Relaxed structures from a DFT study of Y on W's site in free-standing monolayer 2H-WS2

They can include metastable forms and reference structures, such as a clean host or a free molecule. Learned potentials proposed many of the starting structures, and made any amorphous part.

A slab (S72W35Y, charge -1), relaxed in rev-vdW-DF2:
108
Lattice="19.0394 0 0 -9.5197 16.4886 0 0 0 19" pbc="T T F"
S 3.168 1.828 7.946
S 6.354 1.835 7.923
S 9.52 1.835 7.921
S 12.686 1.835 7.923
S 15.873 1.828 7.947
S 0 2.061 7.902
S 4.766 4.585 7.923
S 7.935 4.581 7.922
S 11.104 4.582 7.922
S 14.273 4.585 7.923
S -1.609 4.671 7.919
S 1.608 4.67 7.919
S 6.349 7.327 7.921
S 9.52 7.326 7.922
S 12.691 7.327 7.921
S -3.178 7.354 7.915
S 0 7.366 7.914
S 3.178 7.353 7.915
S -4.74 10.06 7.915
S -1.58 10.08 7.915
S 1.58 10.08 7.915
S 4.74 10.06 7.915
S 7.932 10.068 7.923
S 11.108 10.068 7.923
S -6.28 12.761 7.919
S -3.141 12.806 7.914
S 0 12.817 7.915
S 3.141 12.805 7.914
S 6.279 12.761 7.919
S 9.52 12.831 7.946
S -7.735 15.458 7.901
S -4.671 15.546 7.919
S 4.67 15.546 7.919
S 7.734 15.458 7.902
S -1.563 15.564 7.915
S 1.562 15.564 7.915
Y 0 0 9.502
W 4.763 2.75 9.498
W 14.277 2.75 9.498
W 7.937 2.751 9.497
W 11.103 2.751 9.497
W -1.601 2.862 9.499
W 1.602 2.86 9.499
W -3.193 5.541 9.498
W 3.193 5.541 9.498
W 6.351 5.498 9.497
W 9.52 5.496 9.497
W 12.689 5.498 9.497
W 0 5.559 9.498
W -4.758 8.245 9.497
W 4.758 8.245 9.497
W 7.934 8.24 9.497
W 11.106 8.24 9.497
W -1.587 8.263 9.497
W 1.587 8.263 9.497
W -6.318 10.953 9.498
W -3.157 10.982 9.497
W 0 10.993 9.497
W 3.157 10.982 9.497
W 6.318 10.953 9.498
W 9.52 10.989 9.498
W -7.843 13.671 9.499
W -4.706 13.71 9.498
W -1.57 13.732 9.497
W 1.57 13.732 9.497
W 4.706 13.709 9.498
W 7.843 13.671 9.499
W -6.242 16.445 9.499
W 6.241 16.444 9.499
W -3.125 16.483 9.498
W 0 16.487 9.497
W 3.124 16.484 9.498
S 3.168 1.829 11.052
S 6.355 1.835 11.072
S 9.52 1.835 11.073
S 12.685 1.835 11.072
S 15.872 1.829 11.051
S 0 2.063 11.098
S 4.766 4.586 11.072
S 7.936 4.582 11.073
S 11.104 4.582 11.073
S 14.273 4.586 11.072
S -1.609 4.673 11.078
S 1.609 4.671 11.078
S 6.349 7.327 11.073
S 9.52 7.325 11.073
S 12.691 7.327 11.073
S -3.178 7.354 11.08
S 0 7.367 11.081
S 3.178 7.354 11.08
S -4.74 10.06 11.08
S -1.58 10.081 11.079
S 1.579 10.081 11.079
S 4.74 10.06 11.08
S 7.931 10.068 11.072
S 11.108 10.068 11.072
S -6.278 12.76 11.078
S -3.14 12.805 11.08
S 0 12.816 11.079
S 3.14 12.805 11.081
S 6.278 12.76 11.078
S 9.52 12.83 11.052
S -7.733 15.457 11.099
S -4.67 15.546 11.078
S 4.669 15.546 11.078
S 7.733 15.457 11.098
S -1.562 15.564 11.08
S 1.562 15.564 11.08

A slab (S72W35Y, charge -2, net moment 1 μB), relaxed in rev-vdW-DF2:
108
Lattice="19.0394 0 0 -9.5197 16.4886 0 0 0 19" pbc="T T F"
S 3.167 1.828 7.946
S 6.352 1.832 7.926
S 9.52 1.832 7.924
S 12.688 1.832 7.925
S 15.875 1.827 7.947
S 0 2.044 7.879
S 4.762 4.584 7.926
S 7.934 4.581 7.925
S 11.105 4.581 7.925
S 14.277 4.584 7.925
S -1.603 4.656 7.918
S 1.603 4.655 7.919
S 3.175 7.35 7.918
S 6.346 7.328 7.925
S 9.52 7.327 7.925
S 12.693 7.328 7.924
S -3.175 7.35 7.918
S 0 7.36 7.917
S -4.742 10.064 7.918
S -1.58 10.08 7.918
S 1.58 10.08 7.918
S 4.742 10.064 7.918
S 7.931 10.072 7.926
S 11.109 10.072 7.926
S -6.29 12.773 7.919
S -3.146 12.809 7.918
S 0 12.817 7.918
S 3.145 12.808 7.917
S 6.29 12.773 7.919
S 9.521 12.832 7.946
S -7.75 15.467 7.88
S -4.687 15.549 7.919
S 4.686 15.549 7.918
S 7.75 15.466 7.88
S -1.567 15.563 7.918
S 1.567 15.563 7.918
Y 0 0 9.5
W 4.762 2.749 9.5
W 7.936 2.749 9.499
W 11.104 2.749 9.499
W 14.279 2.749 9.499
W -1.6 2.848 9.499
W 1.602 2.846 9.5
W -3.185 5.536 9.499
W 0 5.549 9.499
W 3.185 5.536 9.5
W 6.348 5.498 9.499
W 9.52 5.496 9.499
W 12.692 5.498 9.499
W -4.756 8.247 9.499
W 4.756 8.246 9.499
W 7.932 8.242 9.499
W 11.107 8.242 9.499
W -1.586 8.262 9.499
W 1.586 8.262 9.499
W -6.318 10.963 9.499
W -3.158 10.984 9.499
W 0 10.993 9.499
W 3.158 10.984 9.499
W 6.318 10.963 9.499
W 9.52 10.991 9.499
W -7.855 13.679 9.5
W -4.714 13.714 9.5
W -1.572 13.731 9.499
W 1.572 13.731 9.499
W 4.714 13.714 9.499
W 7.856 13.678 9.5
W -6.253 16.452 9.5
W -3.134 16.479 9.5
W 0 16.484 9.499
W 3.133 16.479 9.499
W 6.253 16.45 9.499
S 3.168 1.828 11.053
S 6.352 1.832 11.073
S 9.52 1.832 11.074
S 12.688 1.833 11.072
S 15.874 1.828 11.052
S 0 2.044 11.12
S 4.763 4.585 11.073
S 7.934 4.581 11.073
S 11.106 4.581 11.073
S 14.277 4.584 11.072
S -1.603 4.657 11.081
S 1.603 4.655 11.08
S 6.347 7.328 11.074
S 9.52 7.327 11.073
S 12.693 7.328 11.074
S -3.175 7.351 11.079
S 0 7.361 11.081
S 3.175 7.35 11.08
S -4.742 10.064 11.08
S -1.58 10.08 11.08
S 1.58 10.08 11.08
S 4.742 10.064 11.08
S 7.931 10.071 11.073
S 11.109 10.071 11.072
S -6.289 12.773 11.081
S -3.145 12.808 11.081
S 0 12.817 11.08
S 3.145 12.808 11.081
S 6.289 12.772 11.08
S 9.52 12.832 11.053
S -7.75 15.467 11.121
S -4.686 15.549 11.081
S 4.685 15.549 11.08
S 7.75 15.466 11.12
S -1.567 15.563 11.08
S 1.566 15.563 11.08
